Relaxed structures from a DFT study of atomic O adsorbed on Rh(111) precovered with 7.9 O per nm²

They can include metastable forms and reference structures, such as a clean host or a free molecule. Learned potentials proposed many of the starting structures, and made any amorphous part.

A slab (O9Rh64), relaxed in rev-vdW-DF2 with the first 32 atoms held:
73
Lattice="10.7803 0 0 -5.3901 9.336 0 0 0 20" pbc="T T F"
Rh 0 1.556 6
Rh 2.695 1.556 6
Rh 5.39 1.556 6
Rh 8.085 1.556 6
Rh -1.347 3.89 6
Rh 1.347 3.89 6
Rh 4.043 3.89 6
Rh 6.738 3.89 6
Rh -2.695 6.224 6
Rh 0 6.224 6
Rh 2.695 6.224 6
Rh 5.39 6.224 6
Rh -4.043 8.558 6
Rh -1.348 8.558 6
Rh 1.348 8.558 6
Rh 4.043 8.558 6
Rh 1.347 0.778 8.2
Rh 4.043 0.778 8.2
Rh 6.738 0.778 8.2
Rh 9.433 0.778 8.2
Rh 0 3.112 8.2
Rh 2.695 3.112 8.2
Rh 5.39 3.112 8.2
Rh 8.085 3.112 8.2
Rh -1.347 5.446 8.2
Rh 1.347 5.446 8.2
Rh 4.043 5.446 8.2
Rh 6.738 5.446 8.2
Rh -2.695 7.78 8.2
Rh 0 7.78 8.2
Rh 2.695 7.78 8.2
Rh 5.39 7.78 8.2
Rh 6.735 2.337 10.344
Rh 9.428 2.327 10.347
Rh -1.343 7.003 10.347
Rh -2.702 9.33 10.35
Rh 0.004 0.01 10.364
Rh 8.096 0.005 10.382
Rh 1.364 2.342 10.372
Rh 4.057 2.335 10.391
Rh -2.692 4.662 10.403
Rh -0.005 4.668 10.38
Rh 2.7 4.655 10.377
Rh 5.403 4.678 10.392
Rh 1.352 7.004 10.376
Rh 4.034 7.001 10.369
Rh 6.738 6.999 10.388
Rh -0.02 9.332 10.392
Rh -0.007 1.566 12.55
Rh 2.717 1.552 12.537
Rh 1.375 8.56 12.538
Rh -1.324 3.879 12.638
Rh 4.005 3.867 12.632
Rh -2.679 6.207 12.557
Rh -0.018 6.292 12.63
Rh 2.649 6.275 12.614
Rh 4.064 8.582 12.581
Rh 5.391 1.514 12.664
Rh 8.104 1.513 12.731
Rh 1.382 3.86 12.685
Rh 6.724 3.94 12.707
Rh 5.448 6.287 12.675
Rh -4.05 8.611 12.66
Rh -1.383 8.551 12.7
O 4.038 5.476 13.808
O 2.669 0.156 13.9
O 6.735 0.631 13.887
O 0.039 3.001 13.865
O 5.333 3.091 13.866
O 8.11 3.154 13.874
O 1.316 5.488 13.862
O -1.438 6.917 13.897
O 5.356 7.886 13.902

A slab (O9Rh64), relaxed in rev-vdW-DF2 with the first 32 atoms held:
73
Lattice="10.7803 0 0 -5.3901 9.336 0 0 0 20" pbc="T T F"
Rh 0 1.556 6
Rh 2.695 1.556 6
Rh 5.39 1.556 6
Rh 8.085 1.556 6
Rh -1.347 3.89 6
Rh 1.347 3.89 6
Rh 4.043 3.89 6
Rh 6.738 3.89 6
Rh -2.695 6.224 6
Rh 0 6.224 6
Rh 2.695 6.224 6
Rh 5.39 6.224 6
Rh -4.043 8.558 6
Rh -1.348 8.558 6
Rh 1.348 8.558 6
Rh 4.043 8.558 6
Rh 1.347 0.778 8.2
Rh 4.043 0.778 8.2
Rh 6.738 0.778 8.2
Rh 9.433 0.778 8.2
Rh 0 3.112 8.2
Rh 2.695 3.112 8.2
Rh 5.39 3.112 8.2
Rh 8.085 3.112 8.2
Rh -1.347 5.446 8.2
Rh 1.347 5.446 8.2
Rh 4.043 5.446 8.2
Rh 6.738 5.446 8.2
Rh -2.695 7.78 8.2
Rh 0 7.78 8.2
Rh 2.695 7.78 8.2
Rh 5.39 7.78 8.2
Rh 0.001 4.681 10.347
Rh 5.388 4.659 10.341
Rh -2.694 9.334 10.347
Rh 2.694 9.328 10.33
Rh 0.005 -0.001 10.351
Rh 1.35 2.339 10.413
Rh 4.043 2.341 10.407
Rh 6.74 2.337 10.396
Rh 9.43 2.329 10.383
Rh -2.683 4.672 10.374
Rh 2.69 4.659 10.366
Rh -4.04 7.001 10.395
Rh -1.344 7.007 10.365
Rh 1.356 7.006 10.395
Rh 4.052 6.993 10.397
Rh -0.004 9.334 10.353
Rh -1.365 3.893 12.556
Rh 4.037 3.912 12.606
Rh 6.772 3.913 12.581
Rh -2.662 6.253 12.639
Rh -0.03 6.332 12.635
Rh 2.709 6.304 12.648
Rh 4.038 8.532 12.584
Rh -4.064 8.562 12.56
Rh 1.363 8.592 12.573
Rh 2.713 1.62 12.669
Rh 5.395 1.648 12.67
Rh 8.048 1.592 12.653
Rh 1.333 3.941 12.681
Rh 5.415 6.271 12.664
Rh -1.356 8.57 12.655
Rh -0.002 1.583 12.762
O 9.378 0.68 13.845
O 1.398 0.683 13.852
O 6.722 0.747 13.858
O 4.061 0.823 13.874
O -0.098 3.242 13.879
O 4.053 5.426 13.856
O 6.788 5.41 13.866
O 1.33 5.56 13.856
O -1.373 7.038 13.939

A slab (O9Rh64), relaxed in rev-vdW-DF2 with the first 32 atoms held:
73
Lattice="10.7803 0 0 -5.3901 9.336 0 0 0 20" pbc="T T F"
Rh 0 1.556 6
Rh 2.695 1.556 6
Rh 5.39 1.556 6
Rh 8.085 1.556 6
Rh -1.347 3.89 6
Rh 1.347 3.89 6
Rh 4.043 3.89 6
Rh 6.738 3.89 6
Rh -2.695 6.224 6
Rh 0 6.224 6
Rh 2.695 6.224 6
Rh 5.39 6.224 6
Rh -4.043 8.558 6
Rh -1.348 8.558 6
Rh 1.348 8.558 6
Rh 4.043 8.558 6
Rh 1.347 0.778 8.2
Rh 4.043 0.778 8.2
Rh 6.738 0.778 8.2
Rh 9.433 0.778 8.2
Rh 0 3.112 8.2
Rh 2.695 3.112 8.2
Rh 5.39 3.112 8.2
Rh 8.085 3.112 8.2
Rh -1.347 5.446 8.2
Rh 1.347 5.446 8.2
Rh 4.043 5.446 8.2
Rh 6.738 5.446 8.2
Rh -2.695 7.78 8.2
Rh 0 7.78 8.2
Rh 2.695 7.78 8.2
Rh 5.39 7.78 8.2
Rh 6.735 2.338 10.346
Rh 9.425 2.325 10.349
Rh -2.7 9.329 10.349
Rh 8.096 0.01 10.389
Rh 1.361 2.333 10.364
Rh 4.047 2.327 10.373
Rh -2.688 4.662 10.399
Rh -0.003 4.668 10.377
Rh 2.699 4.669 10.379
Rh 5.398 4.684 10.383
Rh -4.027 6.999 10.365
Rh -1.336 7.003 10.354
Rh 1.343 7.013 10.374
Rh 4.038 6.997 10.366
Rh -0.006 9.331 10.415
Rh 5.389 9.332 10.383
Rh 2.715 1.553 12.539
Rh 4.031 3.925 12.543
Rh -0.013 1.555 12.553
Rh -1.325 3.89 12.629
Rh -2.672 6.218 12.556
Rh 2.706 6.182 12.631
Rh 5.414 6.263 12.587
Rh 1.32 8.594 12.622
Rh 5.36 1.59 12.668
Rh 8.085 1.569 12.734
Rh 1.406 3.838 12.661
Rh 6.698 3.998 12.707
Rh -0.015 6.247 12.656
Rh -4.039 8.607 12.66
Rh -1.357 8.554 12.706
Rh 4.094 8.6 12.665
O 2.701 7.774 13.808
O 2.685 0.143 13.89
O 6.677 0.761 13.888
O 0.048 3.008 13.851
O 5.261 3.209 13.877
O 8.093 3.211 13.871
O 1.357 5.418 13.862
O -1.43 6.922 13.899
O 5.452 7.724 13.896

A slab (O9Rh64), relaxed in rev-vdW-DF2 with the first 32 atoms held:
73
Lattice="10.7803 0 0 -5.3901 9.336 0 0 0 20" pbc="T T F"
Rh 0 1.556 6
Rh 2.695 1.556 6
Rh 5.39 1.556 6
Rh 8.085 1.556 6
Rh -1.347 3.89 6
Rh 1.347 3.89 6
Rh 4.043 3.89 6
Rh 6.738 3.89 6
Rh -2.695 6.224 6
Rh 0 6.224 6
Rh 2.695 6.224 6
Rh 5.39 6.224 6
Rh -4.043 8.558 6
Rh -1.348 8.558 6
Rh 1.348 8.558 6
Rh 4.043 8.558 6
Rh 1.347 0.778 8.2
Rh 4.043 0.778 8.2
Rh 6.738 0.778 8.2
Rh 9.433 0.778 8.2
Rh 0 3.112 8.2
Rh 2.695 3.112 8.2
Rh 5.39 3.112 8.2
Rh 8.085 3.112 8.2
Rh -1.347 5.446 8.2
Rh 1.347 5.446 8.2
Rh 4.043 5.446 8.2
Rh 6.738 5.446 8.2
Rh -2.695 7.78 8.2
Rh 0 7.78 8.2
Rh 2.695 7.78 8.2
Rh 5.39 7.78 8.2
Rh 2.697 0 10.389
Rh 8.094 0.008 10.373
Rh -1.341 2.322 10.376
Rh 1.349 2.348 10.37
Rh 4.05 2.329 10.377
Rh 6.735 2.349 10.365
Rh -2.686 4.68 10.355
Rh 0.008 4.667 10.391
Rh 2.705 4.683 10.362
Rh 5.398 4.669 10.393
Rh -4.039 7.009 10.374
Rh -1.351 6.99 10.358
Rh 1.343 7.005 10.376
Rh 4.041 6.987 10.39
Rh -0.004 9.326 10.37
Rh 5.383 9.332 10.355
Rh 5.372 1.544 12.562
Rh 0.001 1.565 12.6
Rh -1.316 3.847 12.559
Rh 1.327 3.882 12.643
Rh 4.079 3.88 12.576
Rh -1.351 8.537 12.556
Rh -4.039 8.596 12.627
Rh 1.307 8.587 12.606
Rh 4.015 8.589 12.642
Rh 2.75 1.531 12.664
Rh 8.11 1.545 12.683
Rh 6.733 3.883 12.667
Rh -2.691 6.243 12.69
Rh -0.088 6.206 12.665
Rh 2.671 6.2 12.677
Rh 5.354 6.174 12.66
O 2.795 3.131 13.848
O 2.656 7.797 13.839
O 5.386 7.779 13.822
O 1.316 0.82 13.862
O 6.622 0.812 13.865
O 8.187 3.135 13.862
O 1.269 5.42 13.88
O 6.722 5.429 13.895
O -1.366 7.127 13.927

A slab (O9Rh64), relaxed in rev-vdW-DF2 with the first 32 atoms held:
73
Lattice="10.7803 0 0 -5.3901 9.336 0 0 0 20" pbc="T T F"
Rh 0 1.556 6
Rh 2.695 1.556 6
Rh 5.39 1.556 6
Rh 8.085 1.556 6
Rh -1.347 3.89 6
Rh 1.347 3.89 6
Rh 4.043 3.89 6
Rh 6.738 3.89 6
Rh -2.695 6.224 6
Rh 0 6.224 6
Rh 2.695 6.224 6
Rh 5.39 6.224 6
Rh -4.043 8.558 6
Rh -1.348 8.558 6
Rh 1.348 8.558 6
Rh 4.043 8.558 6
Rh 1.347 0.778 8.2
Rh 4.043 0.778 8.2
Rh 6.738 0.778 8.2
Rh 9.433 0.778 8.2
Rh 0 3.112 8.2
Rh 2.695 3.112 8.2
Rh 5.39 3.112 8.2
Rh 8.085 3.112 8.2
Rh -1.347 5.446 8.2
Rh 1.347 5.446 8.2
Rh 4.043 5.446 8.2
Rh 6.738 5.446 8.2
Rh -2.695 7.78 8.2
Rh 0 7.78 8.2
Rh 2.695 7.78 8.2
Rh 5.39 7.78 8.2
Rh -0.001 0.004 10.34
Rh -0.001 4.666 10.335
Rh 2.694 4.666 10.333
Rh 8.083 4.666 10.332
Rh -0.002 9.325 10.339
Rh -1.346 2.34 10.395
Rh 1.351 2.339 10.394
Rh 4.048 2.332 10.382
Rh 6.739 2.333 10.385
Rh 5.39 4.673 10.354
Rh -4.039 7.005 10.405
Rh -1.348 7.005 10.405
Rh 1.35 7.006 10.403
Rh 4.043 7.007 10.408
Rh -2.704 9.327 10.366
Rh 2.703 9.328 10.368
Rh 5.389 1.623 12.636
Rh 2.716 1.655 12.634
Rh 8.063 1.657 12.633
Rh -1.352 3.919 12.584
Rh 1.342 3.92 12.584
Rh 4.033 3.882 12.571
Rh 6.736 3.88 12.568
Rh -1.361 8.576 12.602
Rh 1.354 8.574 12.601
Rh 0.002 1.685 12.652
Rh 5.387 6.237 12.735
Rh -2.667 6.274 12.661
Rh -0.002 6.312 12.67
Rh 2.665 6.273 12.66
Rh -4.031 8.598 12.685
Rh 4.023 8.591 12.682
O 4.05 0.764 13.839
O 6.732 0.765 13.837
O 1.371 0.9 13.849
O 9.41 0.896 13.841
O 6.788 5.349 13.842
O 3.99 5.351 13.846
O -1.331 5.415 13.857
O 1.327 5.416 13.857
O 5.386 7.841 13.892
